Relaxed structures: Cmcm YGe3(010) on Fm-3m MgO(100)

5 cells of YGe3(010) on 9 of MgO(100), with [201] along [011]; the film is strained by +2.2% and −0.7% in the plane and −0.3% along its normal. The learned potential PET-MAD placed the film on the substrate, for up to three pairs of terminations. DFT then relaxed up to 6 Å on each side of the interface, with the rest of the substrate held and the rest of the film rigid, and the same atoms of each slab alone.

The interface (60 Ge, 81 Mg, 81 O and 20 Y atoms), relaxed in r2SCAN+rVV10:
242
Lattice="8.8772 0 0 0 8.8772 0 0 0 51.2" pbc="T T F"
Mg 2.956 0 6.568
Mg 5.915 0 6.568
Mg 8.875 0 6.568
O 1.477 1.479 6.552
O 4.436 1.479 6.552
O 7.396 1.479 6.552
Mg 2.956 2.959 6.568
Mg 5.915 2.959 6.568
Mg 8.875 2.959 6.568
O 1.477 4.438 6.552
O 4.436 4.438 6.552
O 7.396 4.438 6.552
Mg 2.956 5.918 6.568
Mg 5.915 5.918 6.568
Mg 8.875 5.918 6.568
O 1.477 7.397 6.552
O 4.436 7.397 6.552
O 7.396 7.397 6.552
O 2.956 -0.001 8.675
O 5.915 -0.001 8.675
O 8.874 -0.001 8.675
Mg 1.477 1.479 8.656
Mg 4.436 1.479 8.656
Mg 7.395 1.479 8.656
O 2.956 2.958 8.675
O 5.915 2.958 8.675
O 8.874 2.958 8.675
Mg 1.477 4.439 8.656
Mg 4.436 4.439 8.656
Mg 7.395 4.439 8.656
O 2.956 5.918 8.675
O 5.915 5.918 8.675
O 8.874 5.918 8.675
Mg 1.477 7.397 8.656
Mg 4.436 7.397 8.656
Mg 7.395 7.397 8.656
Mg 2.957 0 10.751
Mg 5.916 0 10.751
Mg 8.875 0 10.751
O 1.478 1.479 10.768
O 4.437 1.479 10.768
O 7.396 1.479 10.768
Mg 2.957 2.959 10.751
Mg 5.916 2.959 10.751
Mg 8.875 2.959 10.751
O 1.478 4.438 10.768
O 4.437 4.438 10.768
O 7.396 4.438 10.768
Mg 2.957 5.918 10.751
Mg 5.916 5.918 10.751
Mg 8.875 5.918 10.751
O 1.478 7.397 10.768
O 4.437 7.397 10.768
O 7.396 7.397 10.768
O 0 0 12.851
O 2.959 0 12.851
O 5.918 0 12.851
Mg 1.48 1.48 12.851
Mg 4.439 1.48 12.851
Mg 7.398 1.48 12.851
O 0 2.959 12.851
O 2.959 2.959 12.851
O 5.918 2.959 12.851
Mg 1.48 4.439 12.851
Mg 4.439 4.439 12.851
Mg 7.398 4.439 12.851
O 0 5.918 12.851
O 2.959 5.918 12.851
O 5.918 5.918 12.851
Mg 1.48 7.398 12.851
Mg 4.439 7.398 12.851
Mg 7.398 7.398 12.851
Mg 0 0 14.943
Mg 2.959 0 14.943
Mg 5.918 0 14.943
O 1.48 1.48 14.943
O 4.439 1.48 14.943
O 7.398 1.48 14.943
Mg 0 2.959 14.943
Mg 2.959 2.959 14.943
Mg 5.918 2.959 14.943
O 1.48 4.439 14.943
O 4.439 4.439 14.943
O 7.398 4.439 14.943
Mg 0 5.918 14.943
Mg 2.959 5.918 14.943
Mg 5.918 5.918 14.943
O 1.48 7.398 14.943
O 4.439 7.398 14.943
O 7.398 7.398 14.943
O 0 0 17.036
O 2.959 0 17.036
O 5.918 0 17.036
Mg 1.48 1.48 17.036
Mg 4.439 1.48 17.036
Mg 7.398 1.48 17.036
O 0 2.959 17.036
O 2.959 2.959 17.036
O 5.918 2.959 17.036
Mg 1.48 4.439 17.036
Mg 4.439 4.439 17.036
Mg 7.398 4.439 17.036
O 0 5.918 17.036
O 2.959 5.918 17.036
O 5.918 5.918 17.036
Mg 1.48 7.398 17.036
Mg 4.439 7.398 17.036
Mg 7.398 7.398 17.036
Mg 2.96 0 19.133
O 1.48 1.481 19.141
O 4.438 1.482 19.135
O 7.4 1.476 19.139
Mg 2.961 2.961 19.133
Mg 5.925 2.961 19.132
Mg 8.874 2.959 19.135
O 1.479 4.436 19.137
O 4.442 4.435 19.142
O 7.4 4.441 19.14
Mg 2.963 5.913 19.133
Mg 5.918 5.918 19.142
Mg 8.876 5.923 19.128
O 1.485 7.399 19.138
O 4.434 7.394 19.141
O 7.396 7.399 19.139
Mg 0.001 8.875 19.136
Mg 5.915 8.872 19.13
O 2.949 0.013 21.249
Mg 1.475 1.483 21.235
Mg 4.426 1.488 21.216
Mg 7.416 1.464 21.233
O 5.937 2.972 21.226
Mg 1.478 4.421 21.222
Mg 7.397 4.458 21.249
O 2.978 5.897 21.233
O 8.872 5.936 21.203
Mg 1.494 7.417 21.231
Mg 7.383 7.401 21.247
O 5.904 8.858 21.209
O 0.016 0.007 21.259
O 0.001 2.946 21.254
O 2.954 2.956 21.254
Mg 4.461 4.433 21.254
O 5.913 5.915 21.273
Mg 4.43 7.373 21.251
Mg 5.858 0.009 23.232
O 4.451 1.491 23.248
Mg 0.042 5.966 23.212
O 7.381 1.437 23.311
Mg 5.975 2.909 23.27
O 1.455 4.444 23.266
Mg 2.928 5.855 23.294
O 1.515 7.394 23.304
Mg 2.983 0.022 23.371
Mg 2.97 2.973 23.395
Mg 8.844 2.982 23.385
O 7.451 4.491 23.403
O 4.379 7.366 23.422
O 7.373 7.431 23.389
Mg 0.001 8.846 23.432
O 4.497 4.374 23.491
Mg 5.927 5.934 23.544
O 1.469 1.504 23.613
Y 1.436 1.685 26.092
Y 4.893 3.588 26.16
Y 8.48 5.23 26.227
Y 3.232 7.091 26.224
Y 6.805 8.802 26.237
Ge 4.114 0.873 26.713
Ge 7.61 2.598 26.723
Ge 2.276 4.392 26.745
Ge 5.863 6.172 26.823
Ge 0.546 7.919 26.779
Ge 8.531 0.846 28.456
Ge 3.189 2.615 28.455
Ge 6.741 4.365 28.461
Ge 1.423 6.159 28.487
Ge 4.972 7.967 28.479
Y 5.855 1.731 29.417
Y 0.537 3.495 29.408
Y 4.081 5.277 29.409
Y 7.639 7.05 29.418
Y 2.307 8.837 29.406
Ge 4.082 0.842 31.636
Ge 7.633 2.617 31.636
Ge 2.306 4.393 31.636
Ge 5.857 6.168 31.636
Ge 0.531 7.944 31.636
Ge 1.419 1.727 31.665
Ge 4.97 3.502 31.665
Ge 8.521 5.278 31.665
Ge 3.195 7.053 31.665
Ge 6.746 8.829 31.665
Ge 4.084 0.838 34.104
Ge 1.419 1.73 34.133
Ge 7.635 2.614 34.104
Ge 4.969 3.505 34.133
Ge 2.309 4.389 34.104
Ge 8.52 5.281 34.133
Ge 5.86 6.164 34.104
Ge 3.194 7.056 34.133
Ge 0.533 7.94 34.104
Ge 6.745 8.832 34.133
Y 8.522 0.84 36.375
Y 3.196 2.616 36.375
Y 6.747 4.391 36.375
Y 1.421 6.167 36.375
Y 4.972 7.942 36.375
Ge 5.859 1.729 37.335
Ge 0.533 3.504 37.335
Ge 4.084 5.28 37.335
Ge 7.635 7.055 37.335
Ge 2.308 8.831 37.335
Ge 1.419 1.731 38.923
Ge 4.97 3.507 38.923
Ge 8.521 5.282 38.923
Ge 3.195 7.057 38.923
Ge 6.746 8.833 38.923
Y 4.082 0.842 39.885
Y 7.633 2.617 39.885
Y 2.307 4.393 39.885
Y 5.858 6.168 39.885
Y 0.532 7.944 39.885
Ge 5.853 1.727 42.146
Ge 0.526 3.503 42.146
Ge 4.077 5.278 42.146
Ge 7.628 7.053 42.146
Ge 2.302 8.829 42.146
Ge 8.531 0.845 42.176
Ge 3.204 2.621 42.176
Ge 6.755 4.396 42.176
Ge 1.429 6.172 42.176
Ge 4.98 7.947 42.176
Ge 5.864 1.723 44.647
Ge 0.537 3.499 44.647
Ge 4.088 5.274 44.647
Ge 7.639 7.05 44.647
Ge 2.313 8.825 44.647
Ge 8.524 0.836 44.666
Ge 3.197 2.612 44.666
Ge 6.748 4.387 44.666
Ge 1.422 6.163 44.666
Ge 4.973 7.938 44.666

The strained slab of Cmcm YGe3(010) alone (60 Ge and 20 Y atoms), relaxed in r2SCAN+rVV10:
80
Lattice="8.8772 0 0 0 8.8772 0 0 0 32" pbc="T T F"
Y 1.427 1.719 6.742
Y 4.977 3.495 6.742
Y 8.528 5.27 6.742
Y 3.202 7.046 6.742
Y 6.753 8.821 6.742
Ge 4.09 0.832 7.322
Ge 7.641 2.607 7.322
Ge 2.314 4.383 7.322
Ge 5.865 6.158 7.322
Ge 0.539 7.933 7.322
Ge 8.528 0.831 9.02
Ge 3.202 2.607 9.02
Ge 6.753 4.382 9.02
Ge 1.426 6.158 9.02
Ge 4.977 7.933 9.02
Y 5.865 1.718 9.969
Y 0.538 3.494 9.969
Y 4.089 5.269 9.969
Y 7.64 7.045 9.969
Y 2.314 8.82 9.969
Ge 4.087 0.832 12.192
Ge 1.425 1.717 12.221
Ge 7.638 2.608 12.192
Ge 4.976 3.493 12.221
Ge 2.312 4.383 12.192
Ge 8.527 5.268 12.221
Ge 5.863 6.158 12.192
Ge 3.2 7.043 12.221
Ge 0.536 7.934 12.192
Ge 6.751 8.819 12.221
Ge 4.09 0.828 14.66
Ge 1.424 1.72 14.689
Ge 7.641 2.604 14.66
Ge 4.975 3.495 14.689
Ge 2.314 4.379 14.66
Ge 8.526 5.271 14.689
Ge 5.865 6.155 14.66
Ge 3.199 7.046 14.689
Ge 0.539 7.93 14.66
Ge 6.75 8.822 14.689
Y 8.528 0.83 16.931
Y 3.202 2.606 16.931
Y 6.753 4.381 16.931
Y 1.426 6.157 16.931
Y 4.977 7.932 16.931
Ge 5.865 1.719 17.891
Ge 0.538 3.494 17.891
Ge 4.089 5.27 17.891
Ge 7.64 7.045 17.891
Ge 2.314 8.821 17.891
Ge 1.425 1.721 19.48
Ge 4.976 3.497 19.48
Ge 8.527 5.272 19.48
Ge 3.2 7.048 19.48
Ge 6.751 8.823 19.48
Y 4.088 0.832 20.441
Y 7.639 2.607 20.441
Y 2.313 4.383 20.441
Y 5.863 6.158 20.441
Y 0.537 7.934 20.441
Ge 8.536 0.836 22.732
Ge 5.858 1.717 22.703
Ge 3.21 2.611 22.732
Ge 0.532 3.493 22.703
Ge 6.761 4.386 22.732
Ge 4.083 5.268 22.703
Ge 1.434 6.162 22.732
Ge 7.633 7.044 22.703
Ge 4.985 7.937 22.732
Ge 2.307 8.819 22.703
Ge 8.529 0.827 25.222
Ge 5.869 1.713 25.203
Ge 3.203 2.602 25.222
Ge 0.543 3.489 25.203
Ge 6.754 4.378 25.222
Ge 4.094 5.264 25.203
Ge 1.427 6.153 25.222
Ge 7.645 7.04 25.203
Ge 4.978 7.928 25.222
Ge 2.318 8.815 25.203

The interface (60 Ge, 81 Mg, 81 O and 20 Y atoms), relaxed in r2SCAN+rVV10:
242
Lattice="8.8772 0 0 0 8.8772 0 0 0 51.84" pbc="T T F"
Mg 2.956 0 6.775
Mg 5.915 0 6.775
Mg 8.875 0 6.775
O 1.477 1.479 6.759
O 4.436 1.479 6.759
O 7.396 1.479 6.759
Mg 2.956 2.959 6.775
Mg 5.915 2.959 6.775
Mg 8.875 2.959 6.775
O 1.477 4.438 6.759
O 4.436 4.438 6.759
O 7.396 4.438 6.759
Mg 2.956 5.918 6.775
Mg 5.915 5.918 6.775
Mg 8.875 5.918 6.775
O 1.477 7.397 6.759
O 4.436 7.397 6.759
O 7.396 7.397 6.759
O 2.956 -0.001 8.882
O 5.915 -0.001 8.882
O 8.874 -0.001 8.882
Mg 1.477 1.479 8.863
Mg 4.436 1.479 8.863
Mg 7.395 1.479 8.863
O 2.956 2.958 8.882
O 5.915 2.958 8.882
O 8.874 2.958 8.882
Mg 1.477 4.439 8.863
Mg 4.436 4.439 8.863
Mg 7.395 4.439 8.863
O 2.956 5.918 8.882
O 5.915 5.918 8.882
O 8.874 5.918 8.882
Mg 1.477 7.397 8.863
Mg 4.436 7.397 8.863
Mg 7.395 7.397 8.863
Mg 2.957 0 10.958
Mg 5.916 0 10.958
Mg 8.875 0 10.958
O 1.478 1.479 10.975
O 4.437 1.479 10.975
O 7.396 1.479 10.975
Mg 2.957 2.959 10.958
Mg 5.916 2.959 10.958
Mg 8.875 2.959 10.958
O 1.478 4.438 10.975
O 4.437 4.438 10.975
O 7.396 4.438 10.975
Mg 2.957 5.918 10.958
Mg 5.916 5.918 10.958
Mg 8.875 5.918 10.958
O 1.478 7.397 10.975
O 4.437 7.397 10.975
O 7.396 7.397 10.975
O 0 0 13.058
O 2.959 0 13.058
O 5.918 0 13.058
Mg 1.48 1.48 13.058
Mg 4.439 1.48 13.058
Mg 7.398 1.48 13.058
O 0 2.959 13.058
O 2.959 2.959 13.058
O 5.918 2.959 13.058
Mg 1.48 4.439 13.058
Mg 4.439 4.439 13.058
Mg 7.398 4.439 13.058
O 0 5.918 13.058
O 2.959 5.918 13.058
O 5.918 5.918 13.058
Mg 1.48 7.398 13.058
Mg 4.439 7.398 13.058
Mg 7.398 7.398 13.058
Mg 0 0 15.15
Mg 2.959 0 15.15
Mg 5.918 0 15.15
O 1.48 1.48 15.15
O 4.439 1.48 15.15
O 7.398 1.48 15.15
Mg 0 2.959 15.15
Mg 2.959 2.959 15.15
Mg 5.918 2.959 15.15
O 1.48 4.439 15.15
O 4.439 4.439 15.15
O 7.398 4.439 15.15
Mg 0 5.918 15.15
Mg 2.959 5.918 15.15
Mg 5.918 5.918 15.15
O 1.48 7.398 15.15
O 4.439 7.398 15.15
O 7.398 7.398 15.15
O 0 0 17.243
O 2.959 0 17.243
O 5.918 0 17.243
Mg 1.48 1.48 17.243
Mg 4.439 1.48 17.243
Mg 7.398 1.48 17.243
O 0 2.959 17.243
O 2.959 2.959 17.243
O 5.918 2.959 17.243
Mg 1.48 4.439 17.243
Mg 4.439 4.439 17.243
Mg 7.398 4.439 17.243
O 0 5.918 17.243
O 2.959 5.918 17.243
O 5.918 5.918 17.243
Mg 1.48 7.398 17.243
Mg 4.439 7.398 17.243
Mg 7.398 7.398 17.243
Mg 0 0 19.345
Mg 2.958 0 19.345
Mg 5.918 0 19.345
O 1.479 1.479 19.343
O 4.438 1.479 19.344
O 7.398 1.48 19.344
Mg 0 2.959 19.345
Mg 2.959 2.959 19.345
Mg 5.918 2.959 19.345
O 1.48 4.438 19.344
O 4.438 4.438 19.344
O 7.398 4.438 19.344
Mg 0 5.918 19.345
Mg 2.959 5.918 19.345
Mg 5.918 5.918 19.345
O 1.479 7.398 19.344
O 4.438 7.398 19.344
O 7.398 7.398 19.344
O 0.001 0.003 21.445
O 2.955 0.001 21.445
O 5.918 0.001 21.442
Mg 1.479 1.479 21.447
Mg 4.439 1.478 21.449
Mg 7.396 1.481 21.449
O 0.003 2.957 21.445
O 2.957 2.956 21.445
O 5.919 2.958 21.442
Mg 1.481 4.439 21.45
Mg 4.439 4.439 21.449
Mg 7.398 4.44 21.449
O 0.001 5.918 21.444
O 2.957 5.918 21.444
O 5.918 5.918 21.439
Mg 1.478 7.397 21.45
Mg 4.438 7.397 21.449
Mg 7.396 7.398 21.449
Mg 5.914 0 23.544
Mg 2.969 2.96 23.54
Mg 5.919 2.961 23.543
Mg 8.876 2.967 23.538
Mg 2.962 5.915 23.546
Mg 5.917 5.919 23.534
Mg 8.874 5.92 23.545
Mg 2.961 8.87 23.538
Mg 8.868 8.875 23.54
O 1.479 1.479 23.585
O 4.436 1.477 23.558
O 7.4 1.483 23.563
O 1.483 4.435 23.564
O 4.441 4.438 23.551
O 7.398 4.439 23.553
O 1.475 7.4 23.565
O 4.437 7.398 23.552
O 7.395 7.399 23.553
Ge 1.467 1.404 26.599
Ge 4.089 0.399 26.702
Ge 7.725 2.377 26.689
Ge 5.057 3.294 26.703
Ge 2.347 4.015 26.702
Ge 8.564 4.96 26.704
Ge 3.254 6.705 26.718
Ge 0.599 7.655 26.692
Ge 6.76 8.388 26.701
Ge 5.905 5.84 26.807
Ge 1.469 1.389 29.103
Ge 4.12 0.592 29.169
Ge 7.684 2.216 29.165
Ge 5.017 3.163 29.164
Ge 2.357 4.045 29.184
Ge 8.61 4.985 29.158
Ge 3.201 6.662 29.167
Ge 0.573 7.642 29.177
Ge 6.808 8.491 29.165
Ge 5.903 5.844 29.251
Y 5.912 1.39 31.468
Y 0.586 3.165 31.468
Y 4.137 4.941 31.468
Y 7.688 6.716 31.468
Y 2.361 8.492 31.468
Ge 8.575 0.503 32.428
Ge 3.249 2.278 32.428
Ge 6.8 4.054 32.428
Ge 1.473 5.829 32.428
Ge 5.024 7.605 32.428
Ge 4.135 0.505 34.016
Ge 7.686 2.281 34.016
Ge 2.36 4.056 34.016
Ge 5.911 5.831 34.016
Ge 0.584 7.607 34.016
Y 1.472 1.391 34.978
Y 5.023 3.167 34.978
Y 8.574 4.942 34.978
Y 3.248 6.718 34.978
Y 6.798 8.493 34.978
Ge 8.573 0.504 37.22
Ge 5.911 1.389 37.249
Ge 3.247 2.279 37.22
Ge 0.584 3.164 37.249
Ge 6.798 4.055 37.22
Ge 4.135 4.94 37.249
Ge 1.471 5.83 37.22
Ge 7.686 6.715 37.249
Ge 5.022 7.605 37.22
Ge 2.36 8.491 37.249
Ge 8.576 0.5 39.688
Ge 5.91 1.392 39.717
Ge 3.249 2.275 39.688
Ge 0.584 3.167 39.717
Ge 6.8 4.051 39.688
Ge 4.134 4.942 39.717
Ge 1.474 5.826 39.688
Ge 7.685 6.718 39.717
Ge 5.025 7.602 39.688
Ge 2.359 8.493 39.717
Y 4.138 0.502 41.935
Y 7.689 2.277 41.935
Y 2.363 4.053 41.935
Y 5.913 5.828 41.935
Y 0.587 7.603 41.935
Ge 1.476 1.391 42.896
Ge 5.027 3.167 42.896
Ge 8.578 4.942 42.896
Ge 3.251 6.718 42.896
Ge 6.802 8.493 42.896
Ge 5.914 1.391 44.611
Ge 0.588 3.166 44.611
Ge 4.138 4.942 44.611
Ge 7.689 6.717 44.611
Ge 2.363 8.493 44.611
Y 8.577 0.505 45.134
Y 3.25 2.28 45.134
Y 6.801 4.056 45.134
Y 1.475 5.831 45.134
Y 5.026 7.606 45.134

The strained slab of Cmcm YGe3(010) alone (60 Ge and 20 Y atoms), relaxed in r2SCAN+rVV10:
80
Lattice="8.8772 0 0 0 8.8772 0 0 0 32" pbc="T T F"
Ge 4.135 0.503 6.813
Ge 1.476 1.386 6.79
Ge 7.687 2.278 6.813
Ge 5.026 3.165 6.79
Ge 2.365 4.052 6.813
Ge 8.573 4.94 6.79
Ge 5.914 5.823 6.813
Ge 3.249 6.715 6.79
Ge 0.587 7.605 6.814
Ge 6.803 8.49 6.79
Ge 1.476 1.395 9.247
Ge 5.027 3.168 9.248
Ge 8.581 4.946 9.248
Ge 3.253 6.721 9.247
Ge 6.802 8.495 9.248
Ge 4.142 0.501 9.278
Ge 7.691 2.277 9.278
Ge 2.362 4.053 9.278
Ge 5.912 5.831 9.278
Ge 0.589 7.602 9.278
Y 5.914 1.392 11.556
Y 0.587 3.168 11.556
Y 4.138 4.943 11.556
Y 7.689 6.719 11.556
Y 2.363 8.494 11.556
Ge 8.577 0.505 12.516
Ge 3.25 2.281 12.516
Ge 6.801 4.056 12.516
Ge 1.475 5.832 12.516
Ge 5.026 7.607 12.516
Ge 4.137 0.508 14.104
Ge 7.688 2.283 14.104
Ge 2.361 4.059 14.104
Ge 5.912 5.834 14.104
Ge 0.586 7.61 14.104
Y 1.474 1.394 15.066
Y 5.025 3.169 15.066
Y 8.575 4.945 15.066
Y 3.249 6.72 15.066
Y 6.8 8.496 15.066
Ge 8.575 0.506 17.308
Ge 5.912 1.391 17.338
Ge 3.248 2.282 17.308
Ge 0.586 3.167 17.338
Ge 6.799 4.057 17.308
Ge 4.137 4.942 17.338
Ge 1.473 5.833 17.308
Ge 7.688 6.718 17.338
Ge 5.024 7.608 17.308
Ge 2.361 8.493 17.338
Ge 8.577 0.503 19.777
Ge 5.912 1.394 19.805
Ge 3.251 2.278 19.777
Ge 0.585 3.17 19.805
Ge 6.802 4.053 19.777
Ge 4.136 4.945 19.805
Ge 1.476 5.829 19.777
Ge 7.687 6.721 19.805
Ge 5.026 7.604 19.777
Ge 2.361 8.496 19.805
Y 4.14 0.504 22.023
Y 7.691 2.28 22.023
Y 2.364 4.055 22.023
Y 5.915 5.831 22.023
Y 0.589 7.606 22.023
Ge 1.478 1.394 22.985
Ge 5.029 3.169 22.985
Ge 8.579 4.945 22.985
Ge 3.253 6.72 22.985
Ge 6.804 8.496 22.985
Ge 5.916 1.394 24.7
Ge 0.589 3.169 24.7
Ge 4.14 4.944 24.7
Ge 7.691 6.72 24.7
Ge 2.365 8.495 24.7
Y 8.579 0.507 25.223
Y 3.252 2.283 25.223
Y 6.803 4.058 25.223
Y 1.477 5.834 25.223
Y 5.028 7.609 25.223

The interface (60 Ge, 81 Mg, 81 O and 20 Y atoms), relaxed in r2SCAN+rVV10:
242
Lattice="8.8772 0 0 0 8.8772 0 0 0 51.84" pbc="T T F"
Mg 2.956 0 6.719
Mg 5.915 0 6.719
Mg 8.875 0 6.719
O 1.477 1.479 6.703
O 4.436 1.479 6.703
O 7.396 1.479 6.703
Mg 2.956 2.959 6.719
Mg 5.915 2.959 6.719
Mg 8.875 2.959 6.719
O 1.477 4.438 6.703
O 4.436 4.438 6.703
O 7.396 4.438 6.703
Mg 2.956 5.918 6.719
Mg 5.915 5.918 6.719
Mg 8.875 5.918 6.719
O 1.477 7.397 6.703
O 4.436 7.397 6.703
O 7.396 7.397 6.703
O 2.956 -0.001 8.826
O 5.915 -0.001 8.826
O 8.874 -0.001 8.826
Mg 1.477 1.479 8.807
Mg 4.436 1.479 8.807
Mg 7.395 1.479 8.807
O 2.956 2.958 8.826
O 5.915 2.958 8.826
O 8.874 2.958 8.826
Mg 1.477 4.439 8.807
Mg 4.436 4.439 8.807
Mg 7.395 4.439 8.807
O 2.956 5.918 8.826
O 5.915 5.918 8.826
O 8.874 5.918 8.826
Mg 1.477 7.397 8.807
Mg 4.436 7.397 8.807
Mg 7.395 7.397 8.807
Mg 2.957 0 10.902
Mg 5.916 0 10.902
Mg 8.875 0 10.902
O 1.478 1.479 10.919
O 4.437 1.479 10.919
O 7.396 1.479 10.919
Mg 2.957 2.959 10.902
Mg 5.916 2.959 10.902
Mg 8.875 2.959 10.902
O 1.478 4.438 10.919
O 4.437 4.438 10.919
O 7.396 4.438 10.919
Mg 2.957 5.918 10.902
Mg 5.916 5.918 10.902
Mg 8.875 5.918 10.902
O 1.478 7.397 10.919
O 4.437 7.397 10.919
O 7.396 7.397 10.919
O 0 0 13.002
O 2.959 0 13.002
O 5.918 0 13.002
Mg 1.48 1.48 13.002
Mg 4.439 1.48 13.002
Mg 7.398 1.48 13.002
O 0 2.959 13.002
O 2.959 2.959 13.002
O 5.918 2.959 13.002
Mg 1.48 4.439 13.002
Mg 4.439 4.439 13.002
Mg 7.398 4.439 13.002
O 0 5.918 13.002
O 2.959 5.918 13.002
O 5.918 5.918 13.002
Mg 1.48 7.398 13.002
Mg 4.439 7.398 13.002
Mg 7.398 7.398 13.002
Mg 0 0 15.094
Mg 2.959 0 15.094
Mg 5.918 0 15.094
O 1.48 1.48 15.094
O 4.439 1.48 15.094
O 7.398 1.48 15.094
Mg 0 2.959 15.094
Mg 2.959 2.959 15.094
Mg 5.918 2.959 15.094
O 1.48 4.439 15.094
O 4.439 4.439 15.094
O 7.398 4.439 15.094
Mg 0 5.918 15.094
Mg 2.959 5.918 15.094
Mg 5.918 5.918 15.094
O 1.48 7.398 15.094
O 4.439 7.398 15.094
O 7.398 7.398 15.094
O 0 0 17.187
O 2.959 0 17.187
O 5.918 0 17.187
Mg 1.48 1.48 17.187
Mg 4.439 1.48 17.187
Mg 7.398 1.48 17.187
O 0 2.959 17.187
O 2.959 2.959 17.187
O 5.918 2.959 17.187
Mg 1.48 4.439 17.187
Mg 4.439 4.439 17.187
Mg 7.398 4.439 17.187
O 0 5.918 17.187
O 2.959 5.918 17.187
O 5.918 5.918 17.187
Mg 1.48 7.398 17.187
Mg 4.439 7.398 17.187
Mg 7.398 7.398 17.187
Mg 0 0.001 19.294
O 1.487 1.477 19.29
O 4.439 1.478 19.264
O 7.391 1.478 19.289
Mg 0.001 2.955 19.294
Mg 2.953 2.965 19.281
Mg 5.925 2.965 19.28
O 1.484 4.435 19.289
O 4.439 4.432 19.289
O 7.393 4.434 19.288
Mg -0.001 5.918 19.291
Mg 2.962 5.918 19.294
Mg 5.915 5.918 19.294
O 1.484 7.402 19.289
O 4.439 7.404 19.29
O 7.392 7.402 19.288
Mg 2.953 8.87 19.281
Mg 5.924 8.87 19.28
Mg 4.439 1.481 21.277
O 2.99 0.025 21.421
O 5.888 0.024 21.418
Mg 1.48 1.48 21.407
Mg 7.4 1.479 21.401
O 2.988 2.93 21.414
O 5.891 2.929 21.412
O 0.002 2.953 21.378
Mg 1.473 4.445 21.396
Mg 4.438 4.438 21.404
Mg 7.406 4.44 21.394
O 2.964 5.921 21.382
O 5.915 5.919 21.384
O 8.874 5.92 21.366
Mg 1.473 7.388 21.395
Mg 4.438 7.394 21.407
Mg 7.402 7.388 21.395
O 8.876 8.875 21.383
O 1.506 1.475 23.476
O 7.374 1.475 23.47
Mg 0.007 2.961 23.516
Mg 2.893 3.028 23.536
Mg 5.984 3.02 23.531
O 4.438 4.416 23.47
O 7.414 4.439 23.456
O 1.467 4.456 23.454
Mg 2.955 5.911 23.517
Mg 5.92 5.901 23.513
Mg 8.873 5.912 23.508
O 1.468 7.381 23.466
O 4.443 7.42 23.5
O 7.4 7.387 23.48
Mg 2.893 8.816 23.536
Mg 5.978 8.819 23.526
Mg 0.003 8.873 23.508
O 4.473 1.483 24.048
Ge 4.37 1.592 25.952
Ge 7.953 0.811 26.42
Ge 2.213 2.949 26.523
Ge 6.691 6.484 26.481
Ge 3.603 7.735 26.53
Ge 1.166 8.349 26.508
Ge 5.747 4.234 26.553
Ge 8.607 3.201 26.69
Ge 3.343 5.195 26.684
Ge 0.195 6.026 26.86
Y 5.801 8.569 28.468
Y 4.022 3.306 28.929
Y 0.537 1.462 28.989
Y 7.574 4.902 29.014
Y 2.185 6.787 29.003
Ge 3.202 0.587 29.776
Ge 6.659 2.278 29.797
Ge 4.911 5.952 29.79
Ge 8.391 7.665 29.79
Ge 1.368 4.128 29.868
Ge 7.563 0.575 31.402
Ge 2.236 2.351 31.402
Ge 5.787 4.126 31.402
Ge 0.461 5.901 31.402
Ge 4.012 7.677 31.402
Y 4.9 1.461 32.364
Y 8.451 3.237 32.364
Y 3.124 5.012 32.364
Y 6.675 6.788 32.364
Y 1.349 8.563 32.364
Ge 3.124 0.574 34.606
Ge 0.461 1.459 34.636
Ge 6.674 2.349 34.606
Ge 4.012 3.234 34.636
Ge 1.348 4.125 34.606
Ge 7.563 5.01 34.636
Ge 4.899 5.9 34.606
Ge 2.236 6.785 34.636
Ge 8.45 7.675 34.606
Ge 5.787 8.56 34.636
Ge 3.126 0.57 37.075
Ge 0.46 1.462 37.103
Ge 6.677 2.345 37.075
Ge 4.011 3.237 37.103
Ge 1.351 4.121 37.075
Ge 7.562 5.013 37.103
Ge 4.902 5.896 37.075
Ge 2.236 6.788 37.103
Ge 8.452 7.672 37.075
Ge 5.786 8.563 37.103
Y 7.564 0.572 39.346
Y 2.238 2.347 39.346
Y 5.789 4.123 39.346
Y 0.462 5.898 39.346
Y 4.013 7.674 39.346
Ge 4.901 1.46 40.306
Ge 8.452 3.236 40.306
Ge 3.126 5.011 40.306
Ge 6.676 6.787 40.306
Ge 1.35 8.562 40.306
Ge 0.463 1.462 41.91
Ge 4.014 3.237 41.91
Ge 7.565 5.013 41.91
Ge 2.238 6.788 41.91
Ge 5.789 8.564 41.91
Y 3.126 0.571 42.778
Y 6.677 2.347 42.778
Y 1.351 4.122 42.778
Y 4.901 5.898 42.778
Y 8.452 7.673 42.778
Ge 7.583 0.584 45.222
Ge 4.903 1.454 45.214
Ge 2.257 2.36 45.222
Ge 8.454 3.229 45.214
Ge 5.808 4.135 45.222
Ge 3.128 5.004 45.214
Ge 0.481 5.91 45.222
Ge 6.679 6.78 45.214
Ge 4.032 7.686 45.222
Ge 1.352 8.555 45.214
